Relaxed structures: BaMgB2O5

Biaxial strain was applied to BaMgB2O5 in the (100) plane. Positive strain is tensile. Indices refer to the conventional cell of the ordered crystal (C2). The atoms and the rest of the lattice relaxed, so that the only stress is the imposed one.

BaMgB2O5 (C2), relaxed in r2SCAN+D3(BJ):
{"group": "C2", "cell": {"a": 6.407, "b": 9.195, "c": 3.977, "beta": 97.81}, "sites": [["B", "4c", 0.1722, 0.6961, 0.3727], ["Ba", "2a", 0, 0.0033, 0], ["Mg", "2b", 0, 0.4056, 0.5], ["O", "2b", 0, 0.7652, 0.5], ["O", "4c", 0.1979, 0.2819, 0.7836], ["O", "4c", 0.2059, 0.5512, 0.4124]]}

BaMgB2O5 (C2), relaxed in HSE12s:
{"group": "C2", "cell": {"a": 6.353, "b": 9.184, "c": 4.084, "beta": 97.6}, "sites": [["B", "4c", 0.1731, 0.6958, 0.3763], ["Ba", "2a", 0, 0.0017, 0], ["Mg", "2b", 0, 0.4071, 0.5], ["O", "2b", 0, 0.7631, 0.5], ["O", "4c", 0.198, 0.2827, 0.7738], ["O", "4c", 0.2081, 0.5517, 0.4124]]}

BaMgB2O5 (C2), -1% biaxial strain in the (100) plane, relaxed in HSE06:
{"group": "C2", "cell": {"a": 6.414, "b": 9.131, "c": 4.068, "beta": 97.3}, "sites": [["B", "4c", 0.1727, 0.696, 0.3754], ["Ba", "2a", 0, 0.0028, 0], ["Mg", "2b", 0, 0.406, 0.5], ["O", "2b", 0, 0.7644, 0.5], ["O", "4c", 0.1982, 0.2829, 0.7778], ["O", "4c", 0.2081, 0.5508, 0.4135]]}

BaMgB2O5 (C2), -1% biaxial strain in the (100) plane, relaxed in PBEsol:
{"group": "C2", "cell": {"a": 6.428, "b": 9.106, "c": 3.963, "beta": 97.24}, "sites": [["B", "4c", 0.1733, 0.6964, 0.3735], ["Ba", "2a", 0, 0.0025, 0], ["Mg", "2b", 0, 0.4048, 0.5], ["O", "2b", 0, 0.7665, 0.5], ["O", "4c", 0.1978, 0.2825, 0.79], ["O", "4c", 0.2098, 0.5504, 0.4196]]}

BaMgB2O5 (C2), -1% biaxial strain in the (100) plane, relaxed in r2SCAN:
{"group": "C2", "cell": {"a": 6.449, "b": 9.125, "c": 3.996, "beta": 97.43}, "sites": [["B", "4c", 0.1722, 0.6962, 0.3738], ["Ba", "2a", 0, 0.0038, 0], ["Mg", "2b", 0, 0.405, 0.5], ["O", "2b", 0, 0.7657, 0.5], ["O", "4c", 0.1982, 0.2822, 0.783], ["O", "4c", 0.2063, 0.5506, 0.4147]]}

BaMgB2O5 (C2), -1% biaxial strain in the (100) plane, relaxed in r2SCAN+D3(BJ):
{"group": "C2", "cell": {"a": 6.45, "b": 9.103, "c": 3.937, "beta": 97.47}, "sites": [["B", "4c", 0.1718, 0.6963, 0.3723], ["Ba", "2a", 0, 0.0043, 0], ["Mg", "2b", 0, 0.4045, 0.5], ["O", "2b", 0, 0.7663, 0.5], ["O", "4c", 0.1982, 0.282, 0.787], ["O", "4c", 0.2053, 0.5504, 0.4141]]}

BaMgB2O5 (C2), -1% biaxial strain in the (100) plane, relaxed in HSE12s:
{"group": "C2", "cell": {"a": 6.394, "b": 9.091, "c": 4.043, "beta": 97.27}, "sites": [["B", "4c", 0.1726, 0.6961, 0.376], ["Ba", "2a", 0, 0.0028, 0], ["Mg", "2b", 0, 0.406, 0.5], ["O", "2b", 0, 0.7644, 0.5], ["O", "4c", 0.1981, 0.2827, 0.7772], ["O", "4c", 0.2076, 0.5509, 0.4147]]}

BaMgB2O5 (C2), -0.5% biaxial strain in the (100) plane, relaxed in HSE06:
{"group": "C2", "cell": {"a": 6.394, "b": 9.177, "c": 4.089, "beta": 97.46}, "sites": [["B", "4c", 0.1729, 0.6959, 0.3756], ["Ba", "2a", 0, 0.0022, 0], ["Mg", "2b", 0, 0.4066, 0.5], ["O", "2b", 0, 0.7638, 0.5], ["O", "4c", 0.1982, 0.2829, 0.7761], ["O", "4c", 0.2083, 0.5512, 0.4124]]}

BaMgB2O5 (C2), -0.5% biaxial strain in the (100) plane, relaxed in PBEsol:
{"group": "C2", "cell": {"a": 6.408, "b": 9.152, "c": 3.983, "beta": 97.43}, "sites": [["B", "4c", 0.1735, 0.6963, 0.3737], ["Ba", "2a", 0, 0.002, 0], ["Mg", "2b", 0, 0.4053, 0.5], ["O", "2b", 0, 0.7659, 0.5], ["O", "4c", 0.1978, 0.2825, 0.7881], ["O", "4c", 0.21, 0.5508, 0.4184]]}

BaMgB2O5 (C2), -0.5% biaxial strain in the (100) plane, relaxed in r2SCAN:
{"group": "C2", "cell": {"a": 6.427, "b": 9.171, "c": 4.016, "beta": 97.6}, "sites": [["B", "4c", 0.1724, 0.6961, 0.374], ["Ba", "2a", 0, 0.0033, 0], ["Mg", "2b", 0, 0.4056, 0.5], ["O", "2b", 0, 0.7652, 0.5], ["O", "4c", 0.1981, 0.2822, 0.7813], ["O", "4c", 0.2065, 0.551, 0.4138]]}

BaMgB2O5 (C2), -0.5% biaxial strain in the (100) plane, relaxed in r2SCAN+D3(BJ):
{"group": "C2", "cell": {"a": 6.428, "b": 9.149, "c": 3.957, "beta": 97.64}, "sites": [["B", "4c", 0.172, 0.6962, 0.3725], ["Ba", "2a", 0, 0.0038, 0], ["Mg", "2b", 0, 0.405, 0.5], ["O", "2b", 0, 0.7658, 0.5], ["O", "4c", 0.1981, 0.2819, 0.7853], ["O", "4c", 0.2056, 0.5508, 0.4133]]}

BaMgB2O5 (C2), -0.5% biaxial strain in the (100) plane, relaxed in HSE12s:
{"group": "C2", "cell": {"a": 6.373, "b": 9.137, "c": 4.064, "beta": 97.44}, "sites": [["B", "4c", 0.1728, 0.6959, 0.3762], ["Ba", "2a", 0, 0.0023, 0], ["Mg", "2b", 0, 0.4065, 0.5], ["O", "2b", 0, 0.7638, 0.5], ["O", "4c", 0.1981, 0.2827, 0.7755], ["O", "4c", 0.2079, 0.5513, 0.4136]]}

BaMgB2O5 (C2), +0.5% biaxial strain in the (100) plane, relaxed in HSE06:
{"group": "C2", "cell": {"a": 6.351, "b": 9.269, "c": 4.13, "beta": 97.82}, "sites": [["B", "4c", 0.1733, 0.6957, 0.3757], ["Ba", "2a", 0, 0.0012, 0], ["Mg", "2b", 0, 0.4076, 0.5], ["O", "2b", 0, 0.7625, 0.5], ["O", "4c", 0.1981, 0.2829, 0.773], ["O", "4c", 0.2086, 0.552, 0.4099]]}

BaMgB2O5 (C2), +0.5% biaxial strain in the (100) plane, relaxed in PBEsol:
{"group": "C2", "cell": {"a": 6.365, "b": 9.244, "c": 4.023, "beta": 97.81}, "sites": [["B", "4c", 0.1739, 0.6961, 0.3739], ["Ba", "2a", 0, 0.0008, 0], ["Mg", "2b", 0, 0.4065, 0.5], ["O", "2b", 0, 0.7646, 0.5], ["O", "4c", 0.1977, 0.2826, 0.7846], ["O", "4c", 0.2105, 0.5516, 0.4159]]}

BaMgB2O5 (C2), +0.5% biaxial strain in the (100) plane, relaxed in r2SCAN:
{"group": "C2", "cell": {"a": 6.385, "b": 9.264, "c": 4.056, "beta": 97.92}, "sites": [["B", "4c", 0.1728, 0.6959, 0.3745], ["Ba", "2a", 0, 0.0022, 0], ["Mg", "2b", 0, 0.4067, 0.5], ["O", "2b", 0, 0.7639, 0.5], ["O", "4c", 0.1978, 0.2821, 0.778], ["O", "4c", 0.2071, 0.5518, 0.4122]]}

BaMgB2O5 (C2), +0.5% biaxial strain in the (100) plane, relaxed in r2SCAN+D3(BJ):
{"group": "C2", "cell": {"a": 6.385, "b": 9.241, "c": 3.997, "beta": 97.99}, "sites": [["B", "4c", 0.1724, 0.696, 0.3729], ["Ba", "2a", 0, 0.0028, 0], ["Mg", "2b", 0, 0.4062, 0.5], ["O", "2b", 0, 0.7646, 0.5], ["O", "4c", 0.1979, 0.2819, 0.7821], ["O", "4c", 0.2061, 0.5516, 0.4114]]}

BaMgB2O5 (C2), +0.5% biaxial strain in the (100) plane, relaxed in HSE12s:
{"group": "C2", "cell": {"a": 6.332, "b": 9.229, "c": 4.105, "beta": 97.75}, "sites": [["B", "4c", 0.1733, 0.6957, 0.3764], ["Ba", "2a", 0, 0.0011, 0], ["Mg", "2b", 0, 0.4077, 0.5], ["O", "2b", 0, 0.7625, 0.5], ["O", "4c", 0.1979, 0.2827, 0.7723], ["O", "4c", 0.2083, 0.5521, 0.4113]]}

BaMgB2O5 (C2), +1% biaxial strain in the (100) plane, relaxed in HSE06:
{"group": "C2", "cell": {"a": 6.331, "b": 9.315, "c": 4.15, "beta": 97.91}, "sites": [["B", "4c", 0.1736, 0.6956, 0.376], ["Ba", "2a", 0, 0.0004, 0], ["Mg", "2b", 0, 0.4082, 0.5], ["O", "2b", 0, 0.7619, 0.5], ["O", "4c", 0.1979, 0.283, 0.7714], ["O", "4c", 0.209, 0.5524, 0.4094]]}

BaMgB2O5 (C2), +1% biaxial strain in the (100) plane, relaxed in PBEsol:
{"group": "C2", "cell": {"a": 6.345, "b": 9.29, "c": 4.043, "beta": 97.96}, "sites": [["B", "4c", 0.1742, 0.696, 0.3742], ["Ba", "2a", 0, 0.0001, 0], ["Mg", "2b", 0, 0.4071, 0.5], ["O", "2b", 0, 0.764, 0.5], ["O", "4c", 0.1975, 0.2826, 0.7829], ["O", "4c", 0.2109, 0.552, 0.415]]}

BaMgB2O5 (C2), +1% biaxial strain in the (100) plane, relaxed in r2SCAN:
{"group": "C2", "cell": {"a": 6.363, "b": 9.31, "c": 4.077, "beta": 98.08}, "sites": [["B", "4c", 0.1731, 0.6958, 0.3747], ["Ba", "2a", 0, 0.0017, 0], ["Mg", "2b", 0, 0.4072, 0.5], ["O", "2b", 0, 0.7634, 0.5], ["O", "4c", 0.1977, 0.2821, 0.7766], ["O", "4c", 0.2074, 0.5522, 0.4113]]}

BaMgB2O5 (C2), +1% biaxial strain in the (100) plane, relaxed in r2SCAN+D3(BJ):
{"group": "C2", "cell": {"a": 6.364, "b": 9.287, "c": 4.017, "beta": 98.15}, "sites": [["B", "4c", 0.1726, 0.6959, 0.3731], ["Ba", "2a", 0, 0.0022, 0], ["Mg", "2b", 0, 0.4067, 0.5], ["O", "2b", 0, 0.764, 0.5], ["O", "4c", 0.1978, 0.2819, 0.7804], ["O", "4c", 0.2063, 0.552, 0.4104]]}

BaMgB2O5 (C2), +1% biaxial strain in the (100) plane, relaxed in HSE12s:
{"group": "C2", "cell": {"a": 6.312, "b": 9.275, "c": 4.125, "beta": 97.9}, "sites": [["B", "4c", 0.1735, 0.6956, 0.3766], ["Ba", "2a", 0, 0.0005, 0], ["Mg", "2b", 0, 0.4082, 0.5], ["O", "2b", 0, 0.7619, 0.5], ["O", "4c", 0.1978, 0.2828, 0.7707], ["O", "4c", 0.2085, 0.5525, 0.4103]]}

BaMgB2O5 (C2), +1% biaxial strain in the (100) plane, other dimensions held, relaxed in HSE06:
{"group": "C2", "cell": {"a": 6.374, "b": 9.315, "c": 4.15, "beta": 97.73}, "sites": [["B", "4c", 0.1735, 0.6956, 0.377], ["Ba", "2a", 0, 0.9999, 0], ["Mg", "2b", 0, 0.4084, 0.5], ["O", "2b", 0, 0.7617, 0.5], ["O", "4c", 0.1981, 0.2833, 0.769], ["O", "4c", 0.2086, 0.5524, 0.4095]]}

BaMgB2O5 (C2), +1% biaxial strain in the (100) plane, other dimensions held, relaxed in PBEsol:
{"group": "C2", "cell": {"a": 6.388, "b": 9.29, "c": 4.043, "beta": 97.7}, "sites": [["B", "4c", 0.1742, 0.696, 0.3754], ["Ba", "2a", 0, 0.9997, 0], ["Mg", "2b", 0, 0.4073, 0.5], ["O", "2b", 0, 0.7638, 0.5], ["O", "4c", 0.1976, 0.2829, 0.7804], ["O", "4c", 0.2106, 0.552, 0.4157]]}

BaMgB2O5 (C2), +1% biaxial strain in the (100) plane, other dimensions held, relaxed in r2SCAN:
{"group": "C2", "cell": {"a": 6.408, "b": 9.31, "c": 4.077, "beta": 97.81}, "sites": [["B", "4c", 0.1731, 0.6958, 0.376], ["Ba", "2a", 0, 0.0014, 0], ["Mg", "2b", 0, 0.4073, 0.5], ["O", "2b", 0, 0.7632, 0.5], ["O", "4c", 0.1977, 0.2823, 0.774], ["O", "4c", 0.2072, 0.5522, 0.4124]]}

BaMgB2O5 (C2), +1% biaxial strain in the (100) plane, other dimensions held, relaxed in r2SCAN+D3(BJ):
{"group": "C2", "cell": {"a": 6.409, "b": 9.287, "c": 4.017, "beta": 97.85}, "sites": [["B", "4c", 0.1728, 0.6959, 0.3746], ["Ba", "2a", 0, 0.0018, 0], ["Mg", "2b", 0, 0.4068, 0.5], ["O", "2b", 0, 0.7638, 0.5], ["O", "4c", 0.1977, 0.282, 0.7779], ["O", "4c", 0.2064, 0.5521, 0.4121]]}

BaMgB2O5 (C2), +1% biaxial strain in the (100) plane, other dimensions held, relaxed in HSE12s:
{"group": "C2", "cell": {"a": 6.354, "b": 9.275, "c": 4.125, "beta": 97.67}, "sites": [["B", "4c", 0.1735, 0.6956, 0.3776], ["Ba", "2a", 0, 0, 0], ["Mg", "2b", 0, 0.4083, 0.5], ["O", "2b", 0, 0.7617, 0.5], ["O", "4c", 0.1979, 0.2831, 0.7684], ["O", "4c", 0.2082, 0.5525, 0.4108]]}
